Relaxed structures: F-43m SiC(100) on Fd-3m Si(100)

8 cells of SiC(100) on 5 of Si(100), with [001] along [01-3]; the film is strained by −1.3% and −1.3% in the plane and +1.0% along its normal. The learned potential PET-MAD placed the film on the substrate, for up to three pairs of terminations. DFT then relaxed up to 6 Å on each side of the interface, with the rest of the substrate held and the rest of the film rigid, and the same atoms of each slab alone.

The interface (72 C, 10 H and 157 Si atoms), relaxed in r2SCAN+rVV10:
239
Lattice="3.8403 7.6806 0 -7.6806 3.8403 0 0 0 57.6" pbc="T T F"
H -1.918 1.659 6.925
H -5.758 5.5 6.925
H -1.918 5.5 6.925
H 1.923 5.5 6.925
H -1.918 9.34 6.925
H -5.766 3.691 8.075
H -1.926 3.691 8.075
H -5.766 7.531 8.075
H -1.926 7.531 8.075
H 1.915 7.531 8.075
Si -1.921 2.223 8.299
Si -5.761 6.063 8.299
Si -1.92 6.063 8.299
Si 1.92 6.063 8.299
Si -1.921 9.904 8.299
Si -0.001 1.895 9.59
Si -3.842 5.736 9.59
Si -0.001 5.736 9.59
Si -3.842 9.576 9.59
Si -0.001 9.576 9.59
Si -3.84 3.818 10.947
Si 0 3.818 10.947
Si -3.84 7.658 10.947
Si 0 7.658 10.947
Si -3.84 11.498 10.947
Si -5.761 3.842 12.303
Si -1.921 3.842 12.303
Si 1.92 3.842 12.303
Si -1.921 7.683 12.303
Si 1.92 7.683 12.303
Si -1.92 1.92 13.657
Si -5.76 5.76 13.657
Si -1.92 5.76 13.657
Si 1.92 5.76 13.657
Si -1.92 9.601 13.657
Si -3.84 1.92 15.015
Si 0 1.92 15.015
Si -3.84 5.76 15.015
Si 0 5.76 15.015
Si -3.84 9.601 15.015
Si 0 0 16.373
Si -3.84 3.84 16.373
Si 0 3.84 16.373
Si -3.84 7.681 16.373
Si 0 7.681 16.373
Si -5.76 3.84 17.731
Si -1.92 3.84 17.731
Si 1.92 3.84 17.731
Si -1.92 7.681 17.731
Si 1.92 7.681 17.731
Si -1.92 1.92 19.088
Si -5.76 5.76 19.088
Si -1.92 5.76 19.088
Si 1.92 5.76 19.088
Si -1.92 9.601 19.088
Si -3.84 1.92 20.446
Si 0 1.92 20.446
Si -3.84 5.76 20.446
Si 0 5.76 20.446
Si -3.84 9.601 20.446
Si 0 0 21.804
Si -3.84 3.84 21.804
Si 0 3.84 21.804
Si -3.84 7.681 21.804
Si 0 7.681 21.804
Si -5.76 3.84 23.162
Si -1.92 3.84 23.162
Si 1.92 3.84 23.162
Si -1.92 7.681 23.162
Si 1.92 7.681 23.162
Si -1.92 1.92 24.519
Si -5.76 5.76 24.519
Si -1.92 5.76 24.519
Si 1.92 5.76 24.519
Si -1.92 9.601 24.519
Si 0.006 1.986 25.849
Si 0.024 5.747 25.888
Si 0.049 9.533 25.858
Si -3.898 9.641 25.857
Si -3.878 5.759 25.991
Si -7.432 3.923 27.147
Si -3.828 3.692 27.246
Si 0.517 7.655 27.198
Si -0.228 3.847 27.267
Si -4.293 7.778 27.256
Si -5.69 3.079 28.443
Si -2.056 3.692 28.739
Si 1.472 4.047 28.748
Si 2.422 7.834 28.688
Si -2.81 8.571 28.79
Si -0.792 7.222 28.975
Si -1.569 1.906 30.335
Si 0.404 5.681 30.393
Si -4.388 10.286 30.414
Si -5.46 3.987 30.545
Si -2.555 5.089 30.524
Si -6.153 6.348 30.497
Si -0.614 8.75 30.624
Si -3.299 7.366 30.67
C -0.094 2.316 31.478
C 1.827 6.147 31.547
C -3.909 4.268 31.582
C -1.002 5.217 31.579
C -4.869 7.122 31.646
C 0.929 9.093 31.572
C -3.023 10.949 31.564
C -1.962 8.097 31.742
Si -0.556 3.756 32.632
Si 0.351 0.881 32.651
Si -3.418 2.84 32.674
Si 2.3 4.722 32.686
Si -4.39 5.683 32.733
Si -1.455 6.641 32.745
Si 1.383 7.612 32.653
Si -2.501 9.547 32.724
C -1.983 3.295 33.773
C 0.867 4.234 33.772
C -5.867 5.2 33.767
C -2.935 6.157 33.807
C -0.028 7.135 33.803
C 2.795 8.092 33.781
C -3.943 9.057 33.797
C -1.028 10.03 33.777
Si -1.52 1.853 34.877
Si 1.352 2.804 34.876
Si -5.361 3.774 34.882
Si -2.463 4.722 34.892
Si 0.415 5.68 34.886
Si 3.276 6.654 34.889
Si -3.438 7.61 34.885
Si -0.547 8.58 34.88
C -0.081 2.326 35.979
C -3.916 4.249 35.979
C -1.028 5.209 35.984
C 1.845 6.166 35.987
C -4.881 7.125 35.975
C -1.993 8.093 35.975
C 0.886 9.055 35.981
C -2.957 10.97 35.98
Si 0.404 0.888 37.078
Si -3.437 2.808 37.078
Si -0.556 3.768 37.078
Si 2.324 4.729 37.078
Si -4.397 5.689 37.078
Si -1.516 6.649 37.078
Si 1.364 7.609 37.078
Si -2.476 9.529 37.078
C -1.996 3.288 38.176
C 0.884 4.249 38.176
C -5.837 5.209 38.176
C -2.956 6.169 38.176
C -0.076 7.129 38.176
C 2.804 8.089 38.176
C -3.917 9.049 38.176
C -1.036 10.009 38.176
Si -1.516 1.848 39.275
Si 1.364 2.808 39.275
Si -5.357 3.768 39.275
Si -2.476 4.729 39.275
Si 0.404 5.689 39.275
Si 3.284 6.649 39.275
Si -3.437 7.609 39.275
Si -0.556 8.569 39.275
C -0.076 2.328 40.373
C -3.917 4.249 40.373
C -1.036 5.209 40.373
C 1.844 6.169 40.373
C -4.877 7.129 40.373
C -1.996 8.089 40.373
C 0.884 9.049 40.373
C -2.956 10.969 40.373
Si 0.404 0.888 41.472
Si -3.437 2.808 41.472
Si -0.556 3.768 41.472
Si 2.324 4.729 41.472
Si -4.397 5.689 41.472
Si -1.516 6.649 41.472
Si 1.364 7.609 41.472
Si -2.476 9.529 41.472
C -1.996 3.288 42.57
C 0.884 4.249 42.57
C -5.837 5.209 42.57
C -2.956 6.169 42.57
C -0.076 7.129 42.57
C 2.804 8.089 42.57
C -3.917 9.049 42.57
C -1.036 10.009 42.57
Si -1.516 1.848 43.669
Si 1.364 2.808 43.669
Si -5.357 3.768 43.669
Si -2.476 4.729 43.669
Si 0.404 5.689 43.669
Si 3.284 6.649 43.669
Si -3.437 7.609 43.669
Si -0.556 8.569 43.669
C -0.081 2.343 44.765
C -3.921 4.263 44.765
C -1.032 5.194 44.765
C 1.84 6.183 44.765
C -4.872 7.114 44.765
C -2.001 8.103 44.765
C 0.888 9.034 44.765
C -2.952 10.954 44.765
Si 0.403 0.887 45.824
Si -3.437 2.808 45.824
Si 2.323 4.728 45.824
Si -1.517 6.648 45.824
Si -0.557 3.768 45.897
Si -4.397 5.688 45.897
Si 1.363 7.608 45.897
Si -2.477 9.528 45.897
C -2.072 3.263 46.966
C 0.958 4.273 46.965
C -5.912 5.183 46.966
C -2.882 6.193 46.965
C -0.152 7.103 46.966
C 2.878 8.113 46.965
C -3.992 9.024 46.966
C -0.962 10.033 46.965
Si -1.516 1.848 48.081
Si 1.363 2.809 48.081
Si -5.356 3.768 48.081
Si -2.477 4.729 48.081
Si 0.404 5.688 48.081
Si 3.284 6.649 48.081
Si -3.436 7.608 48.081
Si -0.557 8.569 48.081
C -0.285 2.957 49.032
C -0.828 4.582 49.032
C -4.126 4.877 49.032
C -4.668 6.502 49.032
C 1.635 6.797 49.032
C 1.092 8.422 49.032
C -2.206 8.717 49.032
C -2.748 10.342 49.032
Si -0.544 3.77 50.683
Si -4.384 5.69 50.683
Si 1.376 7.61 50.683
Si -2.464 9.53 50.683

The strained slab of F-43m SiC(100) alone (72 C and 72 Si atoms), relaxed in r2SCAN+rVV10:
144
Lattice="3.8403 7.6806 0 -7.6806 3.8403 0 0 0 34.56" pbc="T T F"
Si -1.52 1.846 6.958
Si -5.36 3.766 6.958
Si 0.4 5.685 6.958
Si -3.441 7.606 6.957
C -2.306 1.582 8.624
C -0.732 2.107 8.624
C -6.146 3.502 8.624
C -4.573 4.026 8.624
C -0.386 5.422 8.624
C 1.187 5.947 8.624
C -4.227 7.343 8.624
C -2.653 7.867 8.624
Si 0.4 0.884 9.568
Si -3.44 2.804 9.568
Si -0.56 3.764 9.568
Si 2.32 4.725 9.567
Si -4.4 5.685 9.567
Si -1.52 6.644 9.567
Si 1.36 7.605 9.567
Si -2.48 9.525 9.568
C -2.026 3.363 10.686
C 0.907 4.166 10.686
C -5.866 5.283 10.685
C -2.934 6.087 10.685
C -0.106 7.203 10.685
C 2.826 8.007 10.685
C -3.946 9.123 10.685
C -1.013 9.927 10.685
Si -1.519 1.845 11.748
Si -5.36 3.764 11.748
Si 0.401 5.685 11.748
Si -3.439 7.605 11.748
Si 1.361 2.804 11.828
Si -2.48 4.725 11.828
Si 3.281 6.645 11.828
Si -0.559 8.565 11.828
C -0.094 2.32 12.886
C -3.935 4.24 12.886
C -1.024 5.21 12.886
C 1.826 6.16 12.886
C -4.864 7.13 12.886
C -2.014 8.08 12.886
C 0.896 9.05 12.886
C -2.945 10.97 12.886
Si 0.401 0.884 13.984
Si -3.44 2.805 13.984
Si -0.559 3.765 13.984
Si 2.321 4.725 13.984
Si -4.4 5.685 13.984
Si -1.519 6.645 13.984
Si 1.361 7.605 13.984
Si -2.48 9.525 13.984
C -2 3.285 15.082
C 0.881 4.245 15.082
C -5.84 5.205 15.082
C -2.959 6.165 15.082
C -0.079 7.125 15.082
C 2.801 8.085 15.082
C -3.92 9.045 15.082
C -1.039 10.005 15.082
Si -1.519 1.845 16.181
Si 1.361 2.805 16.181
Si -5.36 3.765 16.181
Si -2.479 4.725 16.181
Si 0.401 5.685 16.181
Si 3.281 6.645 16.181
Si -3.44 7.605 16.181
Si -0.559 8.565 16.181
C -0.079 2.325 17.279
C -3.92 4.245 17.279
C -1.039 5.205 17.279
C 1.841 6.165 17.279
C -4.88 7.125 17.279
C -2 8.085 17.279
C 0.881 9.045 17.279
C -2.96 10.965 17.279
Si 0.401 0.884 18.378
Si -3.44 2.805 18.378
Si -0.559 3.765 18.378
Si 2.321 4.725 18.378
Si -4.4 5.685 18.378
Si -1.519 6.645 18.378
Si 1.361 7.605 18.378
Si -2.48 9.525 18.378
C -2 3.285 19.476
C 0.881 4.245 19.476
C -5.84 5.205 19.476
C -2.959 6.165 19.476
C -0.079 7.125 19.476
C 2.801 8.085 19.476
C -3.92 9.045 19.476
C -1.039 10.005 19.476
Si -1.519 1.845 20.575
Si 1.361 2.805 20.575
Si -5.36 3.765 20.575
Si -2.479 4.725 20.575
Si 0.401 5.685 20.575
Si 3.281 6.645 20.575
Si -3.44 7.605 20.575
Si -0.559 8.565 20.575
C -0.084 2.339 21.671
C -3.924 4.259 21.671
C -1.035 5.19 21.671
C 1.836 6.179 21.671
C -4.875 7.11 21.671
C -2.004 8.099 21.671
C 0.885 9.03 21.671
C -2.955 10.95 21.671
Si 0.4 0.884 22.73
Si -3.44 2.804 22.73
Si 2.32 4.724 22.73
Si -1.52 6.644 22.73
Si -0.56 3.764 22.803
Si -4.4 5.684 22.803
Si 1.36 7.604 22.803
Si -2.48 9.524 22.803
C -2.075 3.259 23.872
C 0.955 4.269 23.872
C -5.915 5.179 23.872
C -2.885 6.189 23.872
C -0.155 7.099 23.872
C 2.875 8.109 23.872
C -3.995 9.02 23.872
C -0.965 10.029 23.872
Si -1.519 1.844 24.987
Si 1.36 2.805 24.987
Si -5.36 3.764 24.987
Si -2.48 4.725 24.987
Si 0.401 5.684 24.987
Si 3.28 6.645 24.987
Si -3.439 7.604 24.987
Si -0.56 8.565 24.987
C -0.289 2.953 25.938
C -0.831 4.578 25.938
C -4.129 4.873 25.938
C -4.671 6.498 25.938
C 1.632 6.793 25.938
C 1.089 8.418 25.938
C -2.209 8.713 25.938
C -2.751 10.338 25.938
Si -0.547 3.766 27.589
Si -4.387 5.686 27.589
Si 1.373 7.606 27.589
Si -2.467 9.526 27.589

The interface (72 C, 10 H and 157 Si atoms), relaxed in r2SCAN+rVV10:
239
Lattice="3.8403 7.6806 0 -7.6806 3.8403 0 0 0 57.6" pbc="T T F"
H -1.918 1.659 6.985
H -5.758 5.5 6.985
H -1.918 5.5 6.985
H 1.923 5.5 6.985
H -1.918 9.34 6.985
H -5.766 3.691 8.135
H -1.926 3.691 8.135
H -5.766 7.531 8.135
H -1.926 7.531 8.135
H 1.915 7.531 8.135
Si -1.921 2.223 8.359
Si -5.761 6.063 8.359
Si -1.92 6.063 8.359
Si 1.92 6.063 8.359
Si -1.921 9.904 8.359
Si -0.001 1.895 9.65
Si -3.842 5.736 9.65
Si -0.001 5.736 9.65
Si -3.842 9.576 9.65
Si -0.001 9.576 9.65
Si -3.84 3.818 11.006
Si 0 3.818 11.006
Si -3.84 7.658 11.006
Si 0 7.658 11.006
Si -3.84 11.498 11.006
Si -5.761 3.842 12.362
Si -1.921 3.842 12.362
Si 1.92 3.842 12.362
Si -1.921 7.683 12.362
Si 1.92 7.683 12.362
Si -1.92 1.92 13.717
Si -5.76 5.76 13.717
Si -1.92 5.76 13.717
Si 1.92 5.76 13.717
Si -1.92 9.601 13.717
Si -3.84 1.92 15.075
Si 0 1.92 15.075
Si -3.84 5.76 15.075
Si 0 5.76 15.075
Si -3.84 9.601 15.075
Si 0 0 16.432
Si -3.84 3.84 16.432
Si 0 3.84 16.432
Si -3.84 7.681 16.432
Si 0 7.681 16.432
Si -5.76 3.84 17.79
Si -1.92 3.84 17.79
Si 1.92 3.84 17.79
Si -1.92 7.681 17.79
Si 1.92 7.681 17.79
Si -1.92 1.92 19.148
Si -5.76 5.76 19.148
Si -1.92 5.76 19.148
Si 1.92 5.76 19.148
Si -1.92 9.601 19.148
Si -3.84 1.92 20.506
Si 0 1.92 20.506
Si -3.84 5.76 20.506
Si 0 5.76 20.506
Si -3.84 9.601 20.506
Si 0 0 21.863
Si -3.84 3.84 21.863
Si 0 3.84 21.863
Si -3.84 7.681 21.863
Si 0 7.681 21.863
Si -5.76 3.84 23.221
Si -1.92 3.84 23.221
Si 1.92 3.84 23.221
Si -1.92 7.681 23.221
Si 1.92 7.681 23.221
Si -1.92 1.92 24.579
Si -5.76 5.76 24.579
Si -1.92 5.76 24.579
Si 1.92 5.76 24.579
Si -1.92 9.601 24.579
Si -3.859 5.746 25.849
Si 0.026 9.515 25.926
Si 0.008 1.929 25.954
Si 0.051 5.797 25.964
Si -3.906 9.583 26.02
Si -3.864 3.824 27.119
Si 0.095 3.876 27.308
Si -4.045 7.531 27.31
Si -0.079 0.054 27.376
Si 0.259 7.67 27.407
Si -1.897 7.774 28.217
Si -1.952 3.891 28.393
Si -5.731 3.966 28.486
Si 1.789 3.957 29.019
Si 2.106 8.036 29.119
Si -2.223 5.887 29.414
Si -2.13 9.605 29.539
Si -2.005 2.441 30.174
Si -4.418 9.303 30.152
Si -6.001 5.084 30.49
C 1.276 3.124 30.694
C 2.484 7.051 30.746
C -2.809 5.686 31.01
C -1.195 9.061 30.953
Si -3.61 1.99 31.841
Si -0.392 3.021 31.758
Si -7.528 3.92 31.829
Si -4.205 5.004 31.928
Si -1.325 6.022 32.036
Si 1.07 6.745 31.968
Si -5.248 7.778 31.967
Si -2.492 8.719 32.091
C -0.114 1.573 32.962
C -3.917 3.48 32.981
C -0.986 4.413 32.97
C 1.797 5.359 33.033
C 0.841 8.296 33.014
C -3.057 10.229 33.006
C -4.818 6.366 33.093
C -1.999 7.338 33.193
Si -1.548 1.1 34.087
Si -5.382 3.032 34.084
Si -2.461 3.937 34.076
Si 0.393 4.88 34.146
Si -6.331 5.873 34.099
Si -4.454 9.729 34.138
Si -3.431 6.83 34.218
Si -0.551 7.848 34.197
C -2.009 2.521 35.213
C 0.869 3.455 35.232
C -5.857 4.446 35.208
C -2.948 5.363 35.236
C -0.08 6.354 35.233
C 2.773 7.342 35.213
C -1.057 9.291 35.238
C -3.939 8.3 35.251
Si -3.447 2.059 36.324
Si -0.575 2.996 36.323
Si -7.297 3.964 36.315
Si -4.407 4.913 36.319
Si -1.524 5.876 36.33
Si 1.351 6.846 36.328
Si -5.375 7.801 36.332
Si -2.492 8.777 36.332
C -0.091 1.564 37.423
C -3.931 3.484 37.423
C -1.051 4.444 37.423
C 1.83 5.404 37.423
C -4.891 6.364 37.423
C -2.011 7.324 37.423
C 0.869 8.284 37.423
C -2.971 10.204 37.423
Si -1.531 1.084 38.522
Si -5.371 3.004 38.522
Si -2.491 3.964 38.522
Si 0.389 4.924 38.522
Si -6.331 5.884 38.522
Si -3.451 6.844 38.522
Si -0.571 7.804 38.522
Si -4.411 9.725 38.522
C -2.011 2.524 39.62
C 0.869 3.484 39.62
C -5.851 4.444 39.62
C -2.971 5.404 39.62
C -0.091 6.364 39.62
C 2.79 7.324 39.62
C -3.931 8.284 39.62
C -1.051 9.244 39.62
Si -3.451 2.044 40.719
Si -0.571 3.004 40.719
Si -7.291 3.964 40.719
Si -4.411 4.924 40.719
Si -1.531 5.884 40.719
Si 1.349 6.844 40.719
Si -5.371 7.804 40.719
Si -2.491 8.764 40.719
C -0.091 1.564 41.817
C -3.931 3.484 41.817
C -1.051 4.444 41.817
C 1.83 5.404 41.817
C -4.891 6.364 41.817
C -2.011 7.324 41.817
C 0.869 8.284 41.817
C -2.971 10.204 41.817
Si -1.531 1.084 42.916
Si -5.371 3.004 42.916
Si -2.491 3.964 42.916
Si 0.389 4.924 42.916
Si -6.331 5.884 42.916
Si -3.451 6.844 42.916
Si -0.571 7.804 42.916
Si -4.411 9.725 42.916
C -2.011 2.524 44.014
C 0.869 3.484 44.014
C -5.851 4.444 44.014
C -2.971 5.404 44.014
C -0.091 6.364 44.014
C 2.79 7.324 44.014
C -3.931 8.284 44.014
C -1.051 9.244 44.014
Si -3.451 2.043 45.104
Si -0.57 3.003 45.104
Si -7.292 3.963 45.104
Si -4.411 4.923 45.104
Si -1.531 5.883 45.104
Si 1.35 6.843 45.104
Si -5.371 7.803 45.104
Si -2.491 8.763 45.104
C -0.091 1.562 46.207
C -3.932 3.483 46.207
C -1.051 4.443 46.206
C 1.829 5.403 46.207
C -4.891 6.363 46.206
C -2.011 7.323 46.207
C 0.869 8.283 46.206
C -2.971 10.203 46.206
Si -1.54 1.081 47.295
Si -5.38 3.002 47.295
Si -2.484 3.966 47.295
Si 0.38 4.922 47.295
Si -6.325 5.886 47.295
Si -3.46 6.842 47.295
Si -0.564 7.806 47.295
Si -4.405 9.726 47.295
C -2.014 2.524 48.405
C 0.867 3.483 48.404
C -5.855 4.444 48.405
C -2.973 5.404 48.404
C -0.094 6.364 48.405
C 2.787 7.324 48.404
C -3.935 8.285 48.405
C -1.053 9.244 48.404
Si -3.529 2.27 49.478
Si -0.493 2.765 49.466
Si -7.369 4.19 49.478
Si -4.333 4.686 49.466
Si -1.609 6.11 49.478
Si 1.428 6.606 49.466
Si -5.449 8.03 49.478
Si -2.413 8.526 49.466
C -0.096 1.562 50.634
C -3.936 3.482 50.634
C 1.824 5.402 50.634
C -2.016 7.322 50.634

The strained slab of F-43m SiC(100) alone (72 C and 72 Si atoms), relaxed in r2SCAN+rVV10:
144
Lattice="3.8403 7.6806 0 -7.6806 3.8403 0 0 0 33.6" pbc="T T F"
C 1.2 3.095 7.011
C -2.64 5.016 7.01
C 2.475 7.675 7.007
C -1.365 9.596 7.006
Si -1.367 5.912 7.949
Si -5.207 7.832 7.949
Si -2.637 8.707 7.95
Si -3.713 1.962 7.971
Si -0.296 3.055 7.971
Si -7.553 3.882 7.971
Si -4.136 4.975 7.97
Si 1.203 6.787 7.95
C -0.084 1.548 9.053
C -3.924 3.468 9.052
C -0.984 4.408 9.064
C 1.836 5.388 9.071
C -4.824 6.327 9.064
C -2.004 7.309 9.071
C 0.817 8.29 9.064
C -3.024 10.21 9.064
Si -1.555 1.073 10.137
Si -5.396 2.993 10.136
Si -2.452 3.943 10.136
Si -6.293 5.863 10.137
Si 0.436 4.897 10.175
Si -3.405 6.817 10.175
Si -0.603 7.8 10.175
Si -4.443 9.72 10.175
C -2.004 2.509 11.25
C -5.844 4.428 11.25
C 0.893 3.452 11.26
C -2.948 5.372 11.26
C -0.084 6.349 11.258
C 2.781 7.325 11.26
C -3.924 8.268 11.258
C -1.06 9.245 11.26
Si -3.449 2.032 12.349
Si -0.558 2.984 12.349
Si -7.289 3.952 12.349
Si -4.399 4.904 12.349
Si -1.518 5.865 12.357
Si 1.351 6.832 12.357
Si -5.358 7.785 12.357
Si -2.489 8.753 12.357
C -0.084 1.548 13.453
C -3.924 3.468 13.453
C -1.044 4.428 13.453
C 1.837 5.388 13.453
C -4.884 6.349 13.453
C -2.004 7.309 13.453
C 0.877 8.269 13.453
C -2.964 10.189 13.453
Si -1.524 1.068 14.551
Si -5.364 2.988 14.551
Si -2.484 3.948 14.551
Si 0.397 4.909 14.551
Si -6.324 5.869 14.551
Si -3.444 6.829 14.551
Si -0.564 7.789 14.551
Si -4.404 9.709 14.551
C -2.004 2.508 15.65
C 0.877 3.468 15.65
C -5.844 4.428 15.65
C -2.964 5.388 15.65
C -0.084 6.349 15.65
C 2.797 7.309 15.65
C -3.924 8.269 15.65
C -1.044 9.229 15.65
Si -3.444 2.028 16.748
Si -0.564 2.988 16.748
Si -7.284 3.948 16.748
Si -4.404 4.909 16.748
Si -1.524 5.869 16.748
Si 1.357 6.829 16.748
Si -5.364 7.789 16.748
Si -2.484 8.749 16.748
C -0.084 1.548 17.846
C -3.924 3.468 17.846
C -1.044 4.428 17.846
C 1.837 5.388 17.846
C -4.884 6.349 17.846
C -2.004 7.309 17.846
C 0.877 8.269 17.846
C -2.964 10.189 17.846
Si -1.524 1.068 18.945
Si -5.364 2.988 18.945
Si -2.484 3.948 18.945
Si 0.397 4.909 18.945
Si -6.324 5.869 18.945
Si -3.444 6.829 18.945
Si -0.564 7.789 18.945
Si -4.404 9.709 18.945
C -2.004 2.508 20.044
C 0.877 3.468 20.044
C -5.844 4.428 20.044
C -2.964 5.388 20.044
C -0.084 6.349 20.044
C 2.797 7.309 20.044
C -3.924 8.269 20.044
C -1.044 9.229 20.044
Si -3.444 2.027 21.134
Si -0.563 2.987 21.133
Si -7.285 3.947 21.134
Si -4.404 4.907 21.133
Si -1.524 5.867 21.134
Si 1.357 6.827 21.133
Si -5.364 7.788 21.134
Si -2.484 8.748 21.133
C -0.084 1.547 22.236
C -3.924 3.467 22.236
C -1.044 4.427 22.236
C 1.836 5.387 22.236
C -4.884 6.347 22.236
C -2.004 7.307 22.236
C 0.876 8.267 22.236
C -2.964 10.188 22.236
Si -1.533 1.066 23.324
Si -5.373 2.986 23.324
Si -2.477 3.95 23.324
Si 0.387 4.906 23.324
Si -6.318 5.87 23.324
Si -3.453 6.826 23.324
Si -0.557 7.791 23.324
Si -4.397 9.711 23.324
C -2.007 2.509 24.434
C 0.874 3.468 24.433
C -5.848 4.429 24.434
C -2.966 5.388 24.433
C -0.087 6.349 24.434
C 2.794 7.308 24.433
C -3.927 8.269 24.434
C -1.046 9.228 24.433
Si -3.522 2.254 25.508
Si -0.485 2.75 25.496
Si -7.362 4.174 25.508
Si -4.326 4.67 25.496
Si -1.602 6.094 25.508
Si 1.435 6.59 25.496
Si -5.442 8.014 25.508
Si -2.406 8.51 25.496
C -0.089 1.546 26.663
C -3.929 3.467 26.663
C 1.831 5.387 26.663
C -2.009 7.307 26.663
